Relaxed structures: P-4m2 Ga2AsP(112) [zincblende (110)] on I41/amd HfSiO4(101)

2 cells of Ga2AsP(112) on 3 of HfSiO4(101), with [1-10] along [1-1-1]; the film is strained by +2.5% and −2.0% in the plane and +0.1% along its normal. The learned potential PET-MAD placed the film on the substrate, for up to three pairs of terminations. DFT then relaxed up to 6 Å on each side of the interface, with the rest of the substrate held and the rest of the film rigid, and the same atoms of each slab alone.

The interface (24 As, 48 Ga, 30 Hf, 120 O, 24 P and 30 Si atoms), relaxed in r2SCAN+rVV10:
276
Lattice="5.5123 0 0 -0.6751 15.8135 0 0 0 60.48" pbc="T T F"
O -0.031 1.599 7.744
O 3.131 4.772 7.743
O 1.581 6.87 7.744
O 4.744 10.043 7.743
O 3.194 12.141 7.744
O 0.844 15.314 7.743
Hf 4.502 3.33 7.914
Hf 0.602 8.601 7.914
Hf 2.214 13.872 7.914
O 2.877 2.126 8.203
O 4.489 7.397 8.203
O 0.589 12.668 8.203
Si 0.278 0.205 8.484
Si 1.891 5.476 8.484
Si 3.503 10.747 8.484
O 0.549 4.485 8.561
O 2.162 9.757 8.561
O 3.774 15.028 8.561
Si 2.955 2.187 9.781
Si 4.567 7.458 9.781
Si 0.667 12.729 9.781
O 4.289 3.175 9.927
O 0.389 8.446 9.927
O 2.001 13.717 9.927
O 0.404 0.3 10.163
O 2.016 5.571 10.163
O 3.629 10.842 10.163
O 3.137 0.805 10.591
O 1.688 2.768 10.591
O 4.75 6.077 10.591
O 3.301 8.039 10.591
O 0.85 11.348 10.591
O 4.913 13.31 10.591
Hf 0.305 4.306 10.879
Hf 1.918 9.577 10.879
Hf 3.53 14.848 10.879
Hf 1.39 1.03 11.952
Hf 3.002 6.301 11.952
Hf 4.614 11.572 11.952
O -0.039 2.537 12.302
O 4.026 4.492 12.302
O 1.573 7.808 12.302
O 0.126 9.763 12.302
O 3.186 13.079 12.302
O 1.739 15.034 12.302
O 1.267 5.015 12.565
O 2.879 10.287 12.565
O 4.491 15.558 12.565
O 2.858 2.115 13.055
Si 4.162 3.079 13.075
O 4.47 7.386 13.055
Si 0.262 8.351 13.075
O 0.57 12.657 13.055
Si 1.875 13.622 13.075
O 1.097 0.812 14.197
Si 1.406 5.118 14.178
O 2.71 6.083 14.197
Si 3.018 10.39 14.178
O 4.322 11.354 14.197
Si 4.631 15.661 14.178
O 4.301 3.182 14.688
O 0.401 8.454 14.688
O 2.014 13.725 14.688
O 4.002 0.392 14.975
O 1.545 3.712 14.975
O 0.102 5.663 14.975
O 3.158 8.983 14.975
O 1.714 10.934 14.975
O 4.77 14.255 14.975
Hf 2.55 1.886 15.281
Hf 4.162 7.158 15.281
Hf 0.262 12.429 15.281
Hf 5.306 3.925 16.384
Hf 1.406 9.197 16.384
Hf 3.018 14.468 16.384
O 2.241 0.149 16.69
O 0.798 2.1 16.69
O 3.854 5.42 16.69
O 2.41 7.371 16.69
O -0.046 10.691 16.69
O 4.023 12.642 16.69
O 3.554 2.63 16.976
O 5.167 7.901 16.976
O 1.267 13.172 16.976
Si 0.937 0.693 17.486
O 1.246 5 17.467
Si 2.55 5.965 17.486
O 2.858 10.271 17.467
Si 4.162 11.236 17.486
O 4.47 15.542 17.467
Si 3.693 2.733 18.589
O 4.997 3.697 18.609
Si -0.207 8.004 18.589
O 1.097 8.969 18.609
Si 1.406 13.275 18.589
O 2.71 14.24 18.609
O 1.076 0.797 19.099
O 2.689 6.068 19.099
O 4.301 11.339 19.099
O 3.833 1.326 19.386
O 2.389 3.277 19.386
O -0.067 6.598 19.386
O 4.002 8.548 19.386
O 1.545 11.869 19.386
O 0.102 13.819 19.386
Hf 0.937 4.772 19.692
Hf 2.55 10.043 19.692
Hf 4.162 15.314 19.692
Hf 2.081 1.54 20.795
Hf 3.693 6.811 20.795
Hf -0.207 12.082 20.795
O 0.629 3.034 21.101
O 4.698 4.985 21.101
O 2.241 8.305 21.101
O 0.798 10.256 21.101
O 3.854 13.577 21.101
O 2.41 15.527 21.101
O 0.329 0.244 21.388
O 1.942 5.515 21.388
O 3.554 10.786 21.388
O 3.533 2.614 21.878
Si 4.837 3.579 21.898
O 5.146 7.885 21.878
Si 0.937 8.85 21.898
O 1.246 13.156 21.878
Si 2.55 14.121 21.898
Si 0.469 0.347 23.001
O 1.773 1.312 23.02
Si 2.081 5.618 23.001
O 3.385 6.583 23.02
Si 3.693 10.889 23.001
O 4.997 11.854 23.02
O 4.952 3.676 23.529
O 1.061 8.942 23.513
O 2.689 14.219 23.517
O 4.676 0.899 23.781
O 2.213 4.202 23.769
O 0.768 6.155 23.787
O 3.815 9.469 23.774
O 2.377 11.428 23.771
O -0.069 14.75 23.786
Hf 3.224 2.392 24.118
Hf 4.833 7.66 24.113
Hf 0.957 12.936 24.128
Hf 0.432 4.407 25.2
Hf 2.04 9.667 25.179
Hf 3.68 14.945 25.202
O 1.44 2.604 25.434
O 2.929 0.652 25.464
O 4.558 5.926 25.516
O 3.063 7.855 25.505
O 0.652 11.205 25.49
O 4.747 13.17 25.528
O 0.271 8.417 25.849
O 2.011 13.669 25.891
O 4.143 3.155 25.999
O 3.552 10.793 26.148
O 0.319 0.263 26.18
Si 1.645 1.23 26.249
O 1.967 5.44 26.174
Si 3.255 6.463 26.307
Si 4.893 11.765 26.319
O 1.742 9.486 27.424
Si 0.395 8.519 27.495
Si 2.134 13.773 27.547
Si 4.373 3.199 27.643
O 0.187 4.184 27.569
O 3.455 14.768 27.58
O 1.767 1.374 27.818
O 3.333 6.49 27.904
O 4.957 11.763 27.905
O 0.69 7.104 28.199
Hf 3.295 10.594 28.186
O 0.858 14.468 28.219
Hf 0.203 0.116 28.267
Hf 1.646 5.427 28.278
O 4.638 9.127 28.263
O 2.379 12.363 28.288
O 4.639 1.814 28.402
O 3.201 3.86 28.652
Ga 2.934 3.244 30.502
As 1.491 9.25 30.61
As 1.677 1.127 30.668
P 1.725 5.29 30.928
P 1.145 13.162 30.877
Ga 2.826 7.324 31.236
Ga 2.321 15.063 31.381
Ga 2.405 11.332 31.455
As 4.482 3.236 32.588
Ga 0.549 1.36 32.806
Ga 0.279 5.266 32.769
Ga 0.272 9.249 32.804
P 4.487 7.276 32.853
As 4.29 11.212 32.899
Ga -0.014 13.306 32.893
P 4.065 15.2 32.91
Ga 3.23 3.294 34.746
P 1.88 1.355 34.787
As 1.711 5.25 34.764
Ga 3.011 7.306 34.761
P 1.576 9.232 34.795
Ga 2.643 15.26 34.807
Ga 2.86 11.199 34.874
As 1.406 13.186 34.85
Ga 0.519 1.383 36.721
Ga 0.182 9.289 36.721
P 4.582 3.307 36.762
Ga 0.356 5.285 36.8
As 4.402 7.256 36.758
P 4.245 11.214 36.762
Ga 0.019 13.191 36.8
As 4.065 15.163 36.758
As 1.9 1.316 38.722
Ga 3.191 3.349 38.685
P 1.742 5.273 38.725
As 1.562 9.223 38.722
Ga 2.854 11.256 38.685
P 1.405 13.18 38.725
Ga 3.029 7.251 38.763
Ga 2.691 15.158 38.763
Ga 0.351 5.316 40.649
Ga 0.014 13.223 40.649
Ga 0.526 1.311 40.727
As 4.572 3.283 40.686
P 4.414 7.24 40.689
Ga 0.189 9.218 40.727
As 4.234 11.189 40.686
P 4.077 15.147 40.689
As 1.732 5.249 42.65
Ga 3.023 7.282 42.612
As 1.394 13.156 42.65
Ga 2.686 15.189 42.612
P 1.912 1.3 42.653
Ga 3.198 3.278 42.691
P 1.574 9.207 42.653
Ga 2.861 11.184 42.691
Ga 0.521 1.342 44.576
P 4.584 3.266 44.617
As 4.404 7.216 44.614
Ga 0.183 9.249 44.576
P 4.246 11.173 44.617
As 4.066 15.123 44.614
Ga 0.358 5.244 44.655
Ga 0.021 13.151 44.655
Ga 3.193 3.309 46.54
Ga 2.855 11.215 46.54
As 1.902 1.276 46.578
P 1.744 5.233 46.581
Ga 3.03 7.211 46.619
As 1.564 9.182 46.578
P 1.406 13.14 46.581
Ga 2.693 15.118 46.619
Ga 0.502 1.271 48.549
As 4.553 3.254 48.548
Ga 0.351 5.289 48.499
Ga 0.164 9.178 48.549
As 4.215 11.161 48.548
Ga 0.014 13.196 48.499
P 4.392 7.2 48.563
P 4.055 15.107 48.563
P 1.908 1.255 50.47
As 1.746 5.222 50.505
P 1.571 9.162 50.47
As 1.409 13.129 50.505
Ga 3.189 3.22 50.593
Ga 3.046 7.264 50.561
Ga 2.851 11.127 50.593
Ga 2.708 15.17 50.561
Ga 0.169 1.307 52.031
Ga -0.169 9.214 52.031
Ga -0.08 5.217 52.065
Ga -0.417 13.123 52.065
P 4.428 3.194 52.614
P 4.091 11.1 52.614
As 4.218 7.209 52.737
As 3.881 15.116 52.737

The strained slab of P-4m2 Ga2AsP(112) [zincblende (110)] alone (24 As, 48 Ga and 24 P atoms), relaxed in r2SCAN+rVV10:
96
Lattice="5.5123 0 0 -0.6751 15.8135 0 0 0 35.84" pbc="T T F"
As 1.376 9.186 6.849
As 1.714 1.279 6.85
P 1.592 5.311 6.972
P 1.254 13.217 6.973
Ga 2.744 3.352 7.53
Ga 2.406 11.258 7.53
Ga 2.687 7.268 7.566
Ga 2.35 15.174 7.567
Ga 0.563 1.323 9.036
Ga 0.343 5.356 8.989
Ga 0.225 9.229 9.035
Ga 0.005 13.263 8.989
As 4.584 3.294 9.079
P 4.422 7.274 9.12
As 4.246 11.2 9.079
P 4.085 15.18 9.121
P 1.897 1.342 11.031
As 1.714 5.277 11.032
Ga 3.002 7.327 11.04
P 1.559 9.249 11.03
As 1.376 13.184 11.032
Ga 2.664 15.234 11.04
Ga 3.203 3.311 11.099
Ga 2.865 11.217 11.099
Ga 0.525 1.389 12.973
P 4.588 3.313 13.014
As 4.409 7.262 13.01
Ga 0.188 9.295 12.973
P 4.251 11.22 13.014
As 4.071 15.169 13.01
Ga 0.363 5.291 13.051
Ga 0.025 13.197 13.051
Ga 3.197 3.355 14.937
Ga 2.86 11.262 14.937
As 1.906 1.322 14.974
P 1.748 5.279 14.977
Ga 3.035 7.257 15.015
As 1.568 9.229 14.974
P 1.411 13.186 14.977
Ga 2.697 15.164 15.015
As 4.578 3.288 16.938
Ga 0.357 5.322 16.901
P 4.42 7.246 16.941
As 4.241 11.195 16.938
Ga 0.02 13.228 16.901
P 4.083 15.153 16.941
Ga 0.532 1.317 16.979
Ga 0.195 9.224 16.979
P 1.918 1.306 18.905
Ga 3.204 3.284 18.943
As 1.738 5.255 18.902
Ga 3.03 7.288 18.864
P 1.58 9.213 18.905
Ga 2.867 11.19 18.943
As 1.401 13.162 18.902
Ga 2.692 15.195 18.864
Ga 0.527 1.348 20.828
Ga 0.189 9.255 20.828
P 4.59 3.272 20.869
Ga 0.364 5.25 20.907
As 4.41 7.222 20.866
P 4.253 11.179 20.869
Ga 0.027 13.157 20.907
As 4.073 15.128 20.866
As 1.908 1.281 22.83
Ga 3.199 3.314 22.792
P 1.75 5.239 22.833
As 1.57 9.188 22.83
Ga 2.862 11.221 22.792
P 1.412 13.146 22.833
Ga 3.037 7.217 22.871
Ga 2.699 15.124 22.871
Ga 0.508 1.277 24.8
As 4.559 3.26 24.8
Ga 0.357 5.295 24.751
P 4.398 7.206 24.815
Ga 0.17 9.184 24.8
As 4.221 11.167 24.8
Ga 0.02 13.202 24.751
P 4.061 15.113 24.815
P 1.915 1.261 26.722
P 1.577 9.168 26.722
Ga 3.195 3.226 26.845
As 1.752 5.228 26.757
Ga 3.052 7.269 26.813
Ga 2.857 11.133 26.845
As 1.415 13.135 26.757
Ga 2.714 15.176 26.813
Ga 0.175 1.313 28.283
Ga -0.074 5.223 28.317
Ga -0.163 9.22 28.283
Ga -0.411 13.129 28.317
P 4.434 3.2 28.866
P 4.097 11.106 28.866
As 4.224 7.215 28.989
As 3.887 15.122 28.989
